Relaxed structures from a DFT study of interstitial F in amorphous In-Ga-Zn oxide (In:Ga:Zn = 1:1:4)

They can include metastable forms and reference structures, such as a clean host or a free molecule. Learned potentials proposed many of the starting structures, and made any amorphous part.

A periodic cell (FGa12In12O84Zn48, charge -1), relaxed in r2SCAN:
157
Lattice="12.5209 0 0 0 12.5209 0 0 0 12.5209" pbc="T T T"
O 5.953 4.458 0.13
Zn 11.902 8.062 0.141
Zn 7.695 10.645 0.22
Zn 11.205 2.035 0.251
Ga 7.41 7.676 0.334
O 8.674 9.012 0.278
O 3.041 3.62 0.438
O 5.287 1.078 0.581
In 9.868 5.286 0.605
Ga 3.653 1.875 0.72
O 5.806 8.487 0.729
O 8.419 3.803 0.916
In 2.106 9.43 0.957
O 0.397 2.645 1.115
O 0.788 5.411 1.25
In 1.104 0.484 1.274
O 8.208 6.505 1.567
O 12.383 8.531 1.919
O 10.44 1.746 2.037
O 1.9 11.187 2.004
O 10.914 11.233 1.972
O 7.445 11.298 2.012
In 9.27 12.513 2.005
Zn 6.283 0.4 2.052
In 6.678 4.808 2.064
Ga 12.438 4.133 2.218
O 2.872 8.02 2.236
O 2.85 1.309 2.303
Zn 1.274 6.907 2.379
O 10.721 4.787 2.508
Zn 8.959 2.933 2.647
In 4.879 8.311 2.693
Ga 11.315 9.701 2.838
O 7.854 1.27 2.934
O 5.445 6.253 3.041
Zn 8.498 7.555 3.145
O 5.123 3.531 3.211
Zn 3.353 11.7 3.198
O 0.415 0.615 3.446
Zn 7.83 10.168 3.525
O 5.028 0.269 3.595
O 9.654 9.194 3.576
Zn 1.855 2.057 3.739
O 8.082 4.393 3.676
O 6.829 8.514 3.664
Zn 11.411 1.737 3.832
O 0.402 3.349 3.841
O 4.417 10.137 4.047
O 0.582 6.532 4.126
Ga 4.969 2.01 4.168
Zn 4.362 5.099 4.167
Zn 9.843 5.277 4.211
O 12.34 10.024 4.356
Ga 0.575 11.684 4.603
Zn 8.242 0.936 4.857
O 9.871 2.092 4.86
O 9.011 6.94 4.943
Zn 5.654 11.41 4.913
Zn 6.241 7.196 4.963
F 4.247 7.632 5.013
Zn 0.384 8.226 4.994
O 7.591 11.402 4.98
O 2.373 11.627 5.055
O 3.312 2.034 5.21
O 6.424 2.143 5.345
Zn 7.046 4.001 5.266
In 0.515 4.848 5.332
O 2.805 4.863 5.349
Zn 10.039 8.695 5.424
Zn 3.211 9.75 5.619
O 5.688 5.362 5.747
O 10.966 4.853 5.812
O 12.134 12.438 5.997
O 1.902 8.444 6.171
Zn 2.68 6.67 6.334
Zn 3.218 0.285 6.361
Ga 2.792 3.338 6.439
Zn 9.908 3.273 6.376
O 11.477 7.953 6.38
O 5.145 12.51 6.639
O 8.245 4.373 6.738
Zn 8.316 6.305 6.653
O 0.941 3.078 6.772
O 8.189 0.611 6.892
Zn 8.138 11.125 6.85
Ga 6.445 1.271 7.002
O 6.748 7.527 6.978
O 9.931 10.252 7.016
O 0.935 5.857 7.244
Zn 0.389 1.264 7.301
Ga 11.497 11.289 7.324
Ga 5.505 6.17 7.42
In 11.256 6.192 7.5
O 3.55 10.336 7.628
O 3.89 6.838 7.809
Zn 0.76 8.354 7.849
O 2.187 0.652 7.975
O 0.292 10.257 7.958
O 6.742 10.6 8.101
O 9.791 2.71 8.233
O 3.257 3.552 8.184
O 9.316 6.733 8.25
Zn 9.634 0.825 8.261
O 6.325 2.459 8.326
Zn 10.138 8.71 8.412
Zn 1.935 11.187 8.418
Zn 4.992 11.442 8.387
O 11.594 0.307 8.507
Zn 7.914 3.539 8.496
Zn 3.732 8.618 8.631
Zn 6.873 8.68 8.56
In 1.202 4.358 8.776
Zn 5.066 3.745 9.012
O 6.164 5.388 8.96
O 11.615 4.84 9.066
O 11.742 7.773 9.099
O 1.988 8.434 9.434
O 8.615 9.049 9.59
O 9.008 12.146 9.591
Zn 8.311 6.114 9.774
O 5.336 8.556 9.815
Zn 7.712 10.806 9.831
O 4.351 0.029 9.93
In 2.928 1.689 9.851
In 10.475 3.483 10.097
O 1.095 2.717 10.176
O 8.504 4.239 10.282
O 1.308 11.434 10.275
Zn 12.347 0.289 10.372
Zn 11.893 6.338 10.444
Zn 0.605 9.538 10.422
Zn 5.561 6.695 10.481
O 4.39 3.031 10.649
O 1.178 5.528 10.616
Zn 2.342 7.111 10.859
O 10.506 1.614 10.966
Ga 8.921 0.674 11.074
O 7.378 1.599 11.191
O 3.937 6.093 11.234
O 7.343 6.84 11.23
Zn 9.66 8.643 11.183
Zn 5.777 0.487 11.275
O 6.479 11.059 11.312
Zn 2.992 11.681 11.286
O 11.362 9.641 11.427
Zn 5.227 9.494 11.595
Zn 7.375 3.415 11.806
O 10.582 6.858 11.841
Ga 4.297 4.431 11.903
O 2.561 0.926 12.034
O 11.259 4.066 12.006
O 1.21 8.275 12
In 1.069 3.993 12.085
O 3.562 10.159 12.187
O 12.197 0.186 12.331
Zn 11.035 11.156 12.509
O 9.205 12.029 12.471

A periodic cell (FGa12In12O84Zn48, charge -1), relaxed in HSE06:
157
Lattice="12.5209 0 0 0 12.5209 0 0 0 12.5209" pbc="T T T"
Zn 11.037 11.161 0.007
O 5.949 4.441 0.148
Zn 11.214 2.043 0.247
Zn 11.907 8.082 0.154
Zn 7.705 10.646 0.226
Ga 7.41 7.669 0.317
O 8.665 9.005 0.258
O 3.043 3.614 0.423
O 5.275 1.072 0.586
In 9.884 5.294 0.613
Ga 3.648 1.873 0.717
O 5.814 8.485 0.727
O 8.431 3.828 0.904
In 2.159 9.439 0.946
O 0.398 2.654 1.109
In 1.112 0.486 1.27
O 0.812 5.408 1.256
O 8.207 6.51 1.556
O 12.339 8.5 1.949
O 10.432 1.745 2.028
O 1.913 11.19 1.974
O 10.888 11.223 1.987
O 7.455 11.305 2.011
In 9.269 12.518 1.995
Zn 6.279 0.398 2.06
In 6.68 4.822 2.061
Ga 12.448 4.142 2.213
O 2.883 8.031 2.228
O 2.834 1.319 2.293
Zn 1.259 6.926 2.385
O 10.738 4.805 2.5
Zn 8.939 2.926 2.616
In 4.887 8.297 2.678
O 7.863 1.26 2.927
Ga 11.303 9.698 2.852
O 5.447 6.255 3.023
Zn 8.482 7.565 3.136
O 5.131 3.534 3.23
Zn 3.344 11.684 3.209
O 0.412 0.607 3.444
Zn 7.825 10.175 3.527
O 5.015 0.28 3.592
O 9.642 9.195 3.585
Zn 1.846 2.052 3.739
O 8.079 4.384 3.656
O 6.816 8.522 3.655
Zn 11.41 1.75 3.808
O 0.399 3.357 3.836
O 0.607 6.533 4.147
O 4.412 10.135 4.055
Ga 4.96 2.013 4.176
Zn 4.367 5.107 4.167
Zn 9.839 5.267 4.206
O 12.341 10.025 4.354
Ga 0.567 11.684 4.607
Zn 8.247 0.94 4.858
O 9.884 2.074 4.871
O 8.991 6.926 4.927
Zn 5.643 11.422 4.912
Zn 6.237 7.221 4.97
F 4.242 7.623 5.003
Zn 0.375 8.224 5.019
O 7.58 11.406 4.979
O 2.363 11.628 5.058
O 3.306 2.039 5.215
Zn 7.038 3.999 5.247
O 6.42 2.137 5.342
In 0.51 4.846 5.33
O 2.799 4.86 5.347
Zn 10.022 8.668 5.418
Zn 3.199 9.752 5.629
O 5.7 5.376 5.739
O 10.971 4.858 5.813
O 12.144 12.422 6.011
O 1.893 8.442 6.192
Zn 2.664 6.662 6.34
Zn 3.215 0.293 6.363
Ga 2.774 3.344 6.436
Zn 9.914 3.272 6.373
O 11.453 7.939 6.387
Zn 8.318 6.289 6.65
O 5.142 12.518 6.643
O 8.243 4.358 6.718
O 0.933 3.073 6.766
Zn 8.139 11.133 6.845
O 8.186 0.613 6.896
Ga 6.446 1.272 6.995
O 6.756 7.527 6.976
O 9.933 10.257 7.019
O 0.928 5.832 7.246
Zn 0.394 1.256 7.309
Ga 11.498 11.281 7.331
Ga 5.505 6.18 7.407
In 11.264 6.179 7.509
O 3.546 10.341 7.639
O 3.895 6.848 7.794
Zn 0.759 8.354 7.875
O 2.191 0.657 7.985
O 0.283 10.253 7.981
O 6.747 10.605 8.105
O 9.798 2.711 8.236
O 3.244 3.562 8.174
O 9.322 6.712 8.241
Zn 9.637 0.829 8.266
O 6.323 2.459 8.314
Zn 10.143 8.693 8.392
Zn 1.926 11.194 8.422
Zn 4.992 11.446 8.385
O 11.593 0.296 8.511
Zn 7.92 3.524 8.477
Zn 3.722 8.616 8.634
Zn 6.872 8.688 8.556
In 1.2 4.352 8.783
O 6.15 5.394 8.943
Zn 5.059 3.741 8.993
O 11.618 4.822 9.068
O 11.737 7.746 9.094
O 1.988 8.425 9.456
O 8.629 9.039 9.582
O 9.005 12.162 9.6
Zn 8.299 6.103 9.765
O 5.336 8.557 9.807
Zn 7.735 10.8 9.823
O 4.353 0.045 9.932
In 2.938 1.7 9.86
In 10.465 3.486 10.1
O 1.122 2.728 10.179
O 8.502 4.232 10.264
O 1.313 11.432 10.284
Zn 12.351 0.276 10.378
Zn 11.886 6.319 10.448
Zn 0.623 9.544 10.447
Zn 5.548 6.695 10.463
O 4.387 3.048 10.638
O 1.177 5.518 10.62
Zn 2.331 7.1 10.883
O 10.502 1.626 10.969
Ga 8.925 0.679 11.081
O 7.386 1.6 11.211
O 7.332 6.835 11.219
Zn 9.674 8.643 11.182
Zn 5.788 0.483 11.286
O 3.941 6.092 11.252
O 6.501 11.058 11.308
Zn 3.003 11.694 11.278
O 11.37 9.645 11.441
Zn 5.245 9.502 11.589
Zn 7.382 3.423 11.805
Ga 4.303 4.43 11.906
O 10.594 6.856 11.855
O 2.559 0.93 12.032
O 11.26 4.078 11.997
O 1.221 8.291 12.03
In 1.076 3.997 12.09
O 3.58 10.171 12.172
O 12.202 0.188 12.341
O 9.211 12.035 12.473
